Relaxed structures from a DFT study of an O vacancy near the interface of amorphous Al2O3 on amorphous InGaZn4O7

They can include metastable forms and reference structures, such as a clean host or a free molecule. Learned potentials proposed many of the starting structures, and made any amorphous part.

A periodic cell (Al52Ga11In11O154Zn44, charge +1, net moment 1 μB), relaxed in r2SCAN:
272
Lattice="11 0 0 0 11 0 0 0 25.5228" pbc="T T T"
Al 3.613 1.363 0.026
Zn 3.561 4.4 0.043
Zn 0.537 1.334 0.184
O 5.511 3.909 0.177
O 8.541 7.759 0.174
Al 10.669 4.584 0.347
Zn 2.261 6.955 0.339
Zn 10.498 7.903 0.41
Zn 5.067 8.643 0.368
Ga 6.631 0.51 0.514
O 6.992 9.741 0.585
In 7.538 5.818 0.655
O 3.189 8.844 0.784
Zn 8.589 2.329 1.418
O 2.97 5.602 1.441
O 5.976 7.197 1.422
O 3.936 1.891 1.688
O 10.392 1.566 1.82
O 6.842 1.37 2.131
O 7.721 3.987 2.074
O 10.815 4.48 2.141
O 0.831 7.614 2.085
In 7.694 8.444 2.116
In 5.667 3.2 2.283
Zn 4.436 6.519 2.383
Zn 1.32 5.712 2.554
O 8.656 6.6 2.557
Zn 2.326 8.897 2.597
Zn 10.627 10.893 2.747
Ga 3.012 0.974 3.007
O 9.476 9.357 2.973
O 1.618 10.699 2.994
Zn 0.29 2.789 3.158
O 4.826 4.876 3.345
Zn 10.431 7.663 3.48
In 8.898 4.826 3.641
O 3.75 7.911 3.606
O 6.884 9.552 3.667
Zn 6.255 0.591 3.826
O 2.115 2.432 3.786
O 4.329 10.982 3.815
O 5.406 2.483 4.4
O 1.894 5.481 4.429
Zn 5.189 8.955 4.463
Ga 8.586 9.997 4.607
O 10.157 3.376 4.716
In 3.355 3.856 4.672
O 10.24 0.153 4.78
Zn 5.683 5.766 4.846
O 0.902 8.454 4.812
O 9.891 6.346 5.021
Zn 1.079 10.422 5.009
Zn 2.558 7.305 5.051
O 7.601 0.414 5.346
O 7.508 5.01 5.274
O 6.294 7.389 5.607
Zn 4.247 0.616 5.664
In 0.33 4.854 5.746
Zn 9.385 1.563 5.856
Ga 8.07 6.841 5.943
O 8.831 8.666 5.875
O 4.614 4.639 6.104
O 2.366 0.278 6.182
In 6.393 3.241 6.165
O 4.923 9.775 6.22
In 10.707 8.043 6.508
O 1.817 3.619 6.631
O 3.273 7.681 6.789
Zn 6.565 10.764 6.89
O 5.362 1.455 7.063
Zn 1.502 1.722 7.085
O 8.127 2.419 7.093
Zn 5.319 8.111 7.283
Zn 2.971 9.644 7.265
O 0.489 6.25 7.351
O 10.68 1.414 7.599
O 0.938 9.19 7.707
O 8.597 6.798 7.759
Zn 4.593 5.113 7.981
O 6.226 4.04 8.238
Zn 2.034 7.209 8.156
Zn 9.577 2.74 8.438
O 6.656 9.521 8.375
Ga 2.305 4.008 8.455
Zn 4.212 1.142 8.604
O 5.457 6.686 8.597
Zn 0.118 10.73 8.565
O 2.581 2.18 8.84
Zn 6.9 2.295 8.756
Zn 7.341 5.536 8.874
Zn 10.351 5.71 8.945
O 3.841 10.255 8.931
In 8.244 8.434 9.139
O 8.979 4.367 9.299
O 0.902 4.459 9.507
O 9.496 10.056 9.549
O 2.529 7.46 9.926
O 5.67 1.347 9.953
O 8.499 1.977 10.031
Zn 5.649 10.15 10.075
O 1.18 10.916 10.201
O 10.487 7.132 10.265
O 7.502 6.949 10.415
Zn 5.416 7.123 10.458
Ga 8.549 0.274 10.692
In 2.84 9.517 10.672
In 2.159 1.654 10.911
Ga 8.482 3.615 11.091
Ga 1.143 7.138 11.071
Zn 10.749 9.81 11.248
O 7.211 10.212 11.247
O 4.756 8.767 11.265
Ga 5.43 2.48 11.378
O 3.711 3.164 11.394
O 6.666 3.881 11.353
Zn 0.45 4.381 11.4
Zn 9.001 6.921 11.703
O 3.486 0.267 11.771
O 9.624 4.908 11.821
O 1.22 8.756 11.963
O 9.775 0.292 12.051
O 0.695 2.593 12.064
Zn 3.48 4.93 12.09
O 4.99 6.093 12.117
O 1.666 5.747 12.216
O 9.424 8.63 12.593
Zn 6.584 5.27 12.81
O 8.541 2.6 12.884
Ga 10.213 1.798 12.972
Zn 4.771 7.854 13.045
Zn 7.768 9.573 12.998
O 5.64 1.629 13.122
Al 4.098 0.526 13.373
O 8.07 6.239 13.634
Zn 0.048 8.645 13.64
Zn 9.736 5.302 13.778
O 3.015 7.548 13.902
Ga 7.176 2.382 14.108
Zn 1.525 2.751 14.13
Al 1.959 6.116 14.102
O 6.403 8.357 14.103
O 3.137 1.679 14.196
Zn 4.392 3.154 14.203
O 2.853 4.48 14.152
O 0.213 6.787 14.257
O 4.258 10.007 14.329
O 0.139 1.292 14.405
O 10.789 3.914 14.412
O 6.249 4.035 14.362
O 7.253 10.685 14.576
O 1.272 9.688 14.776
Al 2.876 8.953 14.942
Al 7.62 7.333 14.983
Al 5.828 9.8 15.245
Al 0.386 0.033 15.53
O 7.846 1.907 15.779
O 9.079 7.846 15.872
Al 8.159 0.196 15.982
O 4.371 5.705 16.027
O 1.786 5.966 15.968
O 9.744 10.441 15.954
Al 10.862 3.871 16.142
Al 5.945 4.805 16.065
Al 0.164 6.775 16.062
O 4.613 3.248 16.19
Al 3.007 4.455 16.167
O 6.828 6.408 16.226
O 1.585 3.259 16.252
O 5.367 0.19 16.546
O 10.134 5.474 16.643
O 3.2 8.433 16.585
O 6.381 8.922 16.694
O 0.956 0.551 17.027
O 7.431 4.189 16.989
Al 9.76 9.002 16.987
O 0.37 8.246 17.066
Al 4.883 1.79 17.153
O 9.911 2.933 17.228
Al 3.559 6.511 17.442
Al 1.66 2.005 17.528
Al 8.015 2.572 17.518
Al 8.588 5.388 17.574
O 7.764 0.005 17.725
Al 6.451 7.48 17.8
Al 1.953 8.682 17.835
O 3.092 4.758 17.947
O 3.32 1.544 17.956
Al 6.105 10.258 17.977
O 6.215 2.358 18.221
O 5.059 6.572 18.453
O 7.805 6.62 18.581
O 2.444 7.221 18.63
O 9.505 9.443 18.686
O 1.127 2.951 18.92
O 2.234 10.06 18.851
O 8.839 1.907 19.059
Al 10.237 3.092 19.097
O 9.183 4.58 19.12
O 6 8.838 19.082
Al 8.963 0.15 19.243
O 5.113 0.156 19.319
Al 3.349 0.359 19.272
Al 2.528 4.199 19.499
Al 5.769 3.112 19.736
O 3.964 3.117 20.11
O 6.472 4.707 20.072
O 1.142 5.309 20.065
Al 5.206 5.94 20.097
Al 10.018 8.51 20.081
Al 8.195 5.634 20.171
O 0.744 8.423 20.158
O 10.691 0.266 20.275
Al 2.029 6.976 20.336
Al 1.195 10.158 20.433
O 9.359 6.997 20.488
O 3.578 5.59 20.642
Al 5.05 8.655 20.573
O 7.774 10.829 20.561
O 2.462 0.436 20.807
Al 6.121 0.356 20.861
O 10.547 3.042 20.939
O 3.319 8.348 20.983
O 5.923 2.078 21.161
O 5.861 7.172 21.201
Al 0.569 4.385 21.423
Al 10.748 1.446 21.676
O 9.529 9.2 21.658
O 5.302 10.002 21.659
Al 4.272 2.638 21.853
O 2.183 3.781 22.047
O 8.364 5.562 22.042
O 1.829 6.651 22.143
Al 9.027 7.308 22.206
Al 8.412 10.499 22.235
O 0.959 10.078 22.375
O 9.238 1.146 22.535
Al 3.283 5.347 22.514
Al 2.354 0.332 22.596
O 3.969 1.16 22.787
O 4.713 4.095 22.819
Al 2.972 8.084 22.753
O 1.068 1.627 22.947
O 6.841 0.327 23.006
O 10.783 4.822 22.97
O 7.629 7.955 23.011
Al 5.971 7.231 23.089
O 4.206 6.841 23.171
Al 8.95 4.586 23.348
O 10.429 7.505 23.299
O 7.546 3.386 23.404
Al 10.615 9.325 23.381
Al 5.071 10.577 23.388
O 3.26 9.857 23.499
Al 7.897 1.669 23.559
Al 0.812 6.364 23.66
Al 1.636 3.278 23.773
O 8.964 9.962 23.908
Al 6.034 4.226 24.004
O 2.275 5.108 24.097
O 5.75 8.88 24.098
O 6.529 5.889 24.211
O 1.927 7.881 24.227
Al 7.694 8.905 24.558
O 3.019 2.753 24.75
Al 2.111 9.581 25.014
O 5.041 0.42 25.091
O 0.391 3.168 25.113
O 9.06 4.734 25.134
O 0.289 9.556 25.101
O 8.004 1.487 25.288
O 0.338 6.148 25.434
O 2.169 0.333 25.514

A periodic cell (Al52Ga11In11O154Zn44, charge +2), relaxed in r2SCAN:
272
Lattice="11 0 0 0 11 0 0 0 25.5228" pbc="T T T"
O 2.15 0.29 0.096
Al 3.577 1.331 0.087
Zn 3.557 4.32 0.077
Zn 2.45 6.802 0.096
Zn 0.485 1.271 0.213
O 5.501 3.867 0.178
O 8.539 7.759 0.181
Al 10.664 4.578 0.316
Zn 10.53 7.896 0.408
Zn 5.059 8.643 0.364
Ga 6.631 0.529 0.487
In 7.52 5.825 0.619
O 6.999 9.761 0.583
O 3.174 8.765 0.753
Zn 8.583 2.357 1.417
O 2.969 5.593 1.437
O 5.973 7.187 1.422
O 3.868 1.911 1.748
O 10.359 1.553 1.867
O 6.815 1.399 2.115
O 7.694 4.032 2.068
O 10.79 4.51 2.111
O 0.687 7.667 2.12
In 7.691 8.46 2.082
In 5.64 3.211 2.282
Zn 4.421 6.528 2.381
Zn 1.268 5.808 2.462
Zn 2.244 8.852 2.512
O 8.681 6.691 2.628
Ga 2.958 0.925 3.043
Zn 10.658 10.993 3.009
Zn 0.254 2.853 3.101
O 1.616 10.625 3.075
O 9.404 9.512 3.171
O 4.816 4.877 3.363
In 8.852 4.881 3.642
Zn 10.348 7.72 3.552
O 3.658 7.889 3.592
O 6.711 9.45 3.633
Zn 6.204 0.583 3.755
O 4.327 10.965 3.8
O 2.041 2.384 3.877
O 1.85 5.488 4.366
Zn 4.963 9.04 4.447
O 5.333 2.45 4.457
In 3.312 3.888 4.645
Ga 8.258 9.796 4.63
O 10.118 3.446 4.675
Zn 5.667 5.797 4.854
O 0.79 8.354 4.883
O 10.716 0.629 4.972
O 9.788 6.352 5.112
Zn 2.488 7.289 5.056
O 7.634 0.417 5.227
Zn 1.194 10.213 5.218
O 7.459 4.966 5.28
Zn 9.229 1.67 5.608
Zn 4.325 0.74 5.665
In 0.299 4.958 5.725
O 6.308 7.346 5.722
Zn 1.101 1.761 5.872
Ga 8.068 6.815 6.047
O 8.766 8.693 5.962
O 4.552 4.638 6.107
O 2.485 0.39 6.153
In 6.396 3.258 6.169
O 4.989 9.855 6.212
O 1.706 3.554 6.485
In 10.637 8.097 6.671
O 3.274 7.748 6.757
Zn 6.62 10.84 6.934
O 8.168 2.36 7.033
O 5.464 1.493 7.152
Zn 5.401 8.238 7.327
Zn 2.991 9.713 7.275
O 0.547 6.317 7.354
O 0.885 9.56 7.421
Zn 4.787 5.273 7.835
O 8.7 6.884 7.835
O 0.121 1.854 7.902
Zn 2.186 7.054 8.136
O 6.312 4.113 8.197
Ga 1.47 3.144 8.321
Zn 9.498 2.784 8.392
O 6.737 9.561 8.378
Zn 4.185 1.138 8.613
O 5.427 6.789 8.647
Zn 0.304 10.974 8.601
Zn 6.823 2.344 8.801
O 3.901 10.242 8.924
Zn 7.401 5.606 8.952
Zn 10.358 5.737 8.953
O 2.862 2.372 9.162
O 8.958 4.406 9.299
In 8.327 8.568 9.305
O 0.864 4.455 9.415
O 9.655 10.189 9.513
O 2.518 7.51 9.885
O 5.678 1.327 10.018
O 8.466 2.008 9.986
Zn 5.716 10.201 10.104
O 10.493 7.171 10.256
O 1.315 10.987 10.261
O 7.54 6.99 10.446
Zn 5.49 7.169 10.516
Ga 8.658 0.334 10.689
In 2.913 9.539 10.695
In 2.304 1.691 11.098
Ga 8.504 3.63 11.087
Ga 1.149 7.186 11.057
O 7.4 10.095 11.134
O 6.684 3.9 11.321
Zn 0.508 4.38 11.324
O 4.826 8.813 11.291
Zn 10.875 9.979 11.327
Ga 5.518 2.446 11.463
Zn 9.051 6.928 11.746
O 3.59 0.238 11.846
O 3.846 3.149 11.779
O 9.683 4.901 11.799
O 1.273 8.786 11.968
O 9.848 0.44 12.059
O 0.79 2.662 12.135
Zn 3.506 4.996 12.091
O 5.03 6.125 12.13
O 1.694 5.769 12.168
O 9.491 8.668 12.586
Zn 6.61 5.264 12.81
O 8.516 2.614 12.854
Zn 7.826 9.575 12.996
Ga 10.249 1.957 13.082
Zn 4.801 7.87 13.077
O 5.743 1.543 13.164
Al 4.194 0.482 13.452
O 8.116 6.226 13.608
Zn 0.093 8.612 13.644
Zn 9.767 5.243 13.758
O 3.033 7.519 13.9
Ga 7.196 2.393 14.127
Zn 4.381 3.172 14.12
Al 1.962 6.105 14.104
O 6.459 8.322 14.108
Zn 1.608 2.657 14.181
O 2.8 4.461 14.173
O 0.2 6.713 14.221
O 0.254 1.179 14.347
O 3.229 1.608 14.302
O 6.249 4.034 14.343
O 10.606 3.694 14.387
O 4.307 9.928 14.355
O 7.297 10.635 14.579
O 1.299 9.607 14.826
Al 7.665 7.289 14.981
Al 2.911 8.898 14.975
Al 5.883 9.75 15.256
Al 0.413 10.975 15.539
O 7.866 1.883 15.771
O 9.146 7.78 15.866
Al 8.189 0.177 15.978
O 4.37 5.699 16.014
O 1.765 5.971 15.963
Al 0.113 6.743 16.046
O 9.761 10.398 15.952
Al 10.795 3.776 16.117
Al 2.989 4.453 16.145
Al 5.928 4.771 16.06
O 1.545 3.245 16.23
O 4.614 3.244 16.158
O 6.867 6.363 16.225
O 5.384 0.156 16.536
O 10.1 5.394 16.578
O 3.228 8.379 16.616
O 6.45 8.897 16.707
O 0.941 0.532 17.036
O 7.408 4.136 16.994
Al 9.773 8.968 16.996
Al 4.867 1.77 17.105
O 0.369 8.194 17.086
O 9.893 2.85 17.247
Al 3.565 6.498 17.436
Al 1.647 1.99 17.516
Al 7.987 2.517 17.539
Al 8.557 5.356 17.541
O 7.774 0.027 17.724
Al 6.458 7.457 17.81
Al 1.95 8.633 17.845
O 3.312 1.526 17.928
O 3.087 4.735 17.926
Al 6.119 10.245 17.977
O 6.183 2.32 18.212
O 5.066 6.544 18.45
O 7.811 6.596 18.575
O 2.452 7.182 18.643
O 9.484 9.424 18.684
O 2.225 10.031 18.836
O 1.119 2.932 18.911
O 8.805 1.904 19.109
Al 10.222 3.068 19.1
O 9.19 4.566 19.095
O 5.995 8.819 19.081
Al 3.335 0.338 19.243
O 5.096 0.123 19.311
Al 8.956 0.142 19.253
Al 2.51 4.173 19.468
Al 5.748 3.094 19.719
O 3.942 3.107 20.105
O 6.464 4.685 20.066
O 1.143 5.277 20.066
Al 5.2 5.922 20.1
O 0.734 8.397 20.146
Al 10.007 8.489 20.074
Al 8.198 5.607 20.152
O 10.678 0.246 20.267
Al 2.022 6.943 20.337
Al 1.188 10.134 20.413
O 9.352 6.976 20.485
Al 5.037 8.648 20.57
O 7.751 10.811 20.561
O 3.574 5.58 20.657
Al 6.095 0.342 20.84
O 2.451 0.422 20.784
O 10.549 3.024 20.944
O 3.302 8.343 20.982
O 5.904 2.061 21.15
O 5.836 7.161 21.211
Al 0.572 4.363 21.43
Al 10.739 1.423 21.669
O 9.508 9.185 21.651
O 5.294 9.993 21.666
Al 4.259 2.625 21.844
O 8.345 5.546 22.032
O 2.171 3.764 22.087
O 1.811 6.621 22.144
Al 8.998 7.295 22.194
Al 8.391 10.489 22.229
O 0.957 10.046 22.35
O 9.227 1.132 22.526
Al 3.274 5.334 22.519
Al 2.349 0.31 22.57
Al 2.942 8.092 22.734
O 3.958 1.146 22.776
O 4.697 4.078 22.822
O 1.059 1.59 22.95
O 6.828 0.322 23.038
O 10.772 4.809 22.974
O 7.61 7.932 23.022
Al 5.946 7.229 23.091
O 4.174 6.851 23.198
Al 8.937 4.572 23.332
O 10.394 7.494 23.295
O 7.534 3.377 23.403
Al 10.6 9.315 23.36
Al 5.055 10.588 23.389
O 3.242 9.862 23.513
Al 7.896 1.662 23.556
Al 0.763 6.36 23.637
Al 1.621 3.225 23.785
O 8.951 9.954 23.897
Al 6.019 4.204 23.997
O 2.295 5.106 24.13
O 5.744 8.883 24.107
O 6.49 5.875 24.215
O 1.878 7.892 24.189
Al 7.685 8.904 24.548
O 2.994 2.702 24.769
Al 2.088 9.563 25.018
O 5.013 0.417 25.121
O 0.368 3.127 25.122
O 9.048 4.739 25.12
O 0.268 9.569 25.078
O 8.015 1.502 25.292
O 0.355 6.139 25.427

A periodic cell (Al52Ga11In11O154Zn44, charge +1, net moment 1 μB), relaxed in r2SCAN:
272
Lattice="11 0 0 0 11 0 0 0 25.5228" pbc="T T T"
O 2.142 0.309 0.038
Al 3.575 1.345 0.058
Zn 3.547 4.332 0.085
Zn 2.412 6.821 0.121
Zn 0.485 1.294 0.222
O 5.486 3.87 0.168
O 8.537 7.775 0.172
Al 10.661 4.588 0.318
Zn 10.517 7.901 0.427
Zn 5.05 8.641 0.362
Ga 6.616 0.534 0.493
In 7.527 5.834 0.64
O 6.995 9.767 0.577
O 3.163 8.784 0.741
Zn 8.565 2.36 1.423
O 2.959 5.604 1.439
O 5.955 7.202 1.415
O 3.863 1.917 1.718
O 10.344 1.559 1.848
O 6.797 1.4 2.114
O 7.676 4.029 2.06
O 10.794 4.512 2.105
O 0.682 7.663 2.127
In 7.678 8.464 2.086
In 5.628 3.224 2.29
Zn 4.418 6.53 2.397
Zn 1.267 5.798 2.496
Zn 2.249 8.843 2.505
O 8.641 6.661 2.575
Zn 10.617 0.007 2.993
Ga 2.954 0.95 3.017
O 1.603 10.64 3.005
Zn 0.239 2.857 3.11
O 9.4 9.494 3.173
O 4.804 4.884 3.372
In 8.825 4.88 3.646
Zn 10.355 7.718 3.567
O 3.651 7.902 3.595
O 6.71 9.474 3.63
Zn 6.182 0.603 3.768
O 4.296 10.975 3.801
O 2.026 2.379 3.865
O 1.838 5.501 4.393
O 5.328 2.457 4.455
Zn 4.973 9.04 4.454
Ga 8.258 9.814 4.636
O 10.086 3.438 4.674
In 3.292 3.885 4.67
Zn 5.656 5.807 4.87
O 0.821 8.396 4.898
O 10.696 0.603 4.968
Zn 1.276 10.246 5.037
O 9.776 6.39 5.072
Zn 2.509 7.281 5.087
O 7.625 0.436 5.223
O 7.453 4.983 5.301
Zn 9.2 1.7 5.579
Zn 4.289 0.748 5.667
In 0.275 4.963 5.75
O 6.311 7.383 5.691
Zn 1.051 1.735 5.909
Ga 8.069 6.836 6.04
O 8.767 8.731 5.992
O 4.545 4.655 6.118
O 2.438 0.345 6.152
In 6.379 3.271 6.182
O 4.981 9.873 6.212
O 1.697 3.528 6.485
In 10.654 8.163 6.664
O 3.312 7.742 6.776
Zn 6.609 10.862 6.932
O 5.433 1.502 7.141
O 8.153 2.349 7.058
Zn 5.396 8.234 7.315
Zn 3.013 9.722 7.276
O 0.517 6.354 7.352
O 0.986 9.366 7.684
O 8.665 6.879 7.835
O 0.134 1.812 7.922
Zn 4.751 5.282 7.859
Zn 2.09 7.234 8.149
O 6.279 4.107 8.218
Ga 1.471 3.137 8.324
Zn 9.514 2.787 8.389
O 6.727 9.581 8.379
Zn 4.193 1.161 8.625
O 5.475 6.788 8.643
Zn 0.335 10.935 8.623
Zn 6.848 2.347 8.798
Zn 7.38 5.617 8.935
Zn 10.348 5.745 8.931
O 3.906 10.264 8.943
O 2.866 2.387 9.187
O 8.942 4.414 9.297
In 8.318 8.564 9.267
O 0.826 4.43 9.415
O 9.653 10.179 9.53
O 2.565 7.497 9.922
O 5.691 1.345 10.02
O 8.489 2.014 10
Zn 5.716 10.213 10.101
O 10.516 7.152 10.27
O 1.315 10.994 10.305
O 7.547 7.011 10.457
Zn 5.494 7.191 10.507
Ga 8.66 0.336 10.693
In 2.914 9.546 10.702
In 2.306 1.698 11.112
Ga 8.509 3.644 11.076
Ga 1.171 7.181 11.063
O 7.382 10.13 11.158
O 6.692 3.904 11.341
Zn 0.501 4.383 11.32
O 4.83 8.825 11.303
Zn 10.864 9.958 11.326
Ga 5.526 2.453 11.466
Zn 9.063 6.938 11.731
O 3.858 3.16 11.81
O 9.682 4.908 11.807
O 3.6 0.251 11.857
O 1.273 8.78 11.982
O 9.844 0.426 12.075
Zn 3.513 5.015 12.061
O 5.037 6.135 12.127
O 0.791 2.67 12.152
O 1.701 5.762 12.185
O 9.49 8.666 12.604
Zn 6.619 5.279 12.806
O 8.528 2.624 12.868
Zn 7.826 9.584 12.993
Ga 10.251 1.947 13.075
Zn 4.804 7.878 13.073
O 5.745 1.556 13.179
Al 4.196 0.497 13.462
O 8.119 6.232 13.621
Zn 0.1 8.615 13.648
Zn 9.771 5.255 13.758
O 3.04 7.525 13.911
Ga 7.202 2.41 14.129
Zn 4.379 3.185 14.102
Al 1.973 6.108 14.112
O 6.455 8.327 14.117
Zn 1.603 2.678 14.182
O 2.802 4.467 14.197
O 0.214 6.721 14.241
O 3.223 1.618 14.314
O 6.253 4.048 14.347
O 0.243 1.204 14.369
O 10.626 3.725 14.401
O 4.308 9.942 14.363
O 7.299 10.637 14.587
O 1.303 9.623 14.831
Al 7.666 7.298 14.983
Al 2.914 8.911 14.975
Al 5.884 9.755 15.258
Al 0.416 10.988 15.544
O 7.864 1.892 15.777
O 9.139 7.793 15.877
Al 8.19 0.187 15.981
O 4.378 5.706 16.02
O 1.786 5.989 15.985
O 9.764 10.411 15.958
Al 10.803 3.793 16.128
Al 5.934 4.78 16.056
Al 0.132 6.75 16.06
O 1.548 3.256 16.246
O 4.617 3.25 16.155
Al 3.003 4.449 16.151
O 6.873 6.373 16.233
O 5.384 0.165 16.541
O 10.112 5.412 16.601
O 3.23 8.395 16.619
O 6.44 8.906 16.714
O 0.942 0.539 17.046
O 7.412 4.148 16.994
Al 9.774 8.979 16.997
Al 4.867 1.779 17.104
O 0.371 8.21 17.089
O 9.895 2.863 17.25
Al 3.553 6.504 17.43
Al 1.648 1.999 17.524
Al 7.989 2.531 17.538
Al 8.554 5.374 17.542
O 7.774 0.03 17.726
Al 6.452 7.467 17.812
Al 1.954 8.648 17.846
O 3.314 1.534 17.933
O 3.095 4.737 17.933
Al 6.117 10.256 17.982
O 6.184 2.33 18.21
O 5.055 6.561 18.451
O 7.802 6.606 18.583
O 2.444 7.191 18.639
O 9.486 9.433 18.686
O 2.23 10.042 18.841
O 1.119 2.939 18.92
O 8.803 1.912 19.106
Al 10.219 3.08 19.101
O 9.182 4.575 19.096
O 5.996 8.829 19.085
O 5.099 0.136 19.319
Al 8.955 0.15 19.251
Al 3.34 0.349 19.251
Al 2.512 4.184 19.477
Al 5.746 3.1 19.718
O 3.941 3.108 20.108
O 6.458 4.692 20.06
O 1.135 5.29 20.058
Al 5.194 5.929 20.096
O 0.734 8.411 20.147
Al 10.007 8.497 20.074
Al 8.192 5.617 20.154
O 10.677 0.259 20.265
Al 2.019 6.954 20.333
Al 1.185 10.148 20.416
O 9.355 6.982 20.483
O 3.568 5.582 20.65
Al 5.037 8.65 20.57
O 7.751 10.819 20.557
O 2.449 0.43 20.787
Al 6.099 0.349 20.855
O 10.54 3.038 20.941
O 3.302 8.345 20.976
O 5.908 2.072 21.15
O 5.836 7.164 21.207
Al 0.563 4.379 21.424
O 9.505 9.194 21.645
Al 10.735 1.438 21.668
O 5.29 9.994 21.664
Al 4.264 2.632 21.846
O 8.337 5.558 22.029
O 2.163 3.78 22.074
O 1.809 6.63 22.136
Al 8.995 7.305 22.191
Al 8.392 10.499 22.226
O 0.947 10.064 22.353
O 9.221 1.145 22.523
Al 3.269 5.34 22.517
Al 2.343 0.323 22.574
Al 2.944 8.094 22.731
O 3.957 1.153 22.772
O 4.697 4.09 22.815
O 1.056 1.609 22.936
O 6.822 0.332 23.016
O 10.763 4.825 22.964
O 7.606 7.948 23.014
Al 5.947 7.233 23.091
O 4.176 6.854 23.187
Al 8.927 4.587 23.334
O 10.393 7.503 23.284
O 7.528 3.387 23.398
Al 10.596 9.321 23.366
Al 5.05 10.584 23.387
O 3.239 9.863 23.498
Al 7.887 1.672 23.553
Al 0.762 6.369 23.634
Al 1.617 3.245 23.777
O 8.947 9.966 23.891
Al 6.013 4.217 24.002
O 2.283 5.116 24.12
O 5.738 8.887 24.101
O 6.496 5.885 24.215
O 1.879 7.896 24.182
Al 7.682 8.914 24.549
O 2.996 2.722 24.747
Al 2.08 9.571 25.007
O 5.008 0.419 25.105
O 0.368 3.144 25.111
O 9.047 4.75 25.116
O 0.263 9.562 25.079
O 7.996 1.507 25.286
O 0.347 6.152 25.419
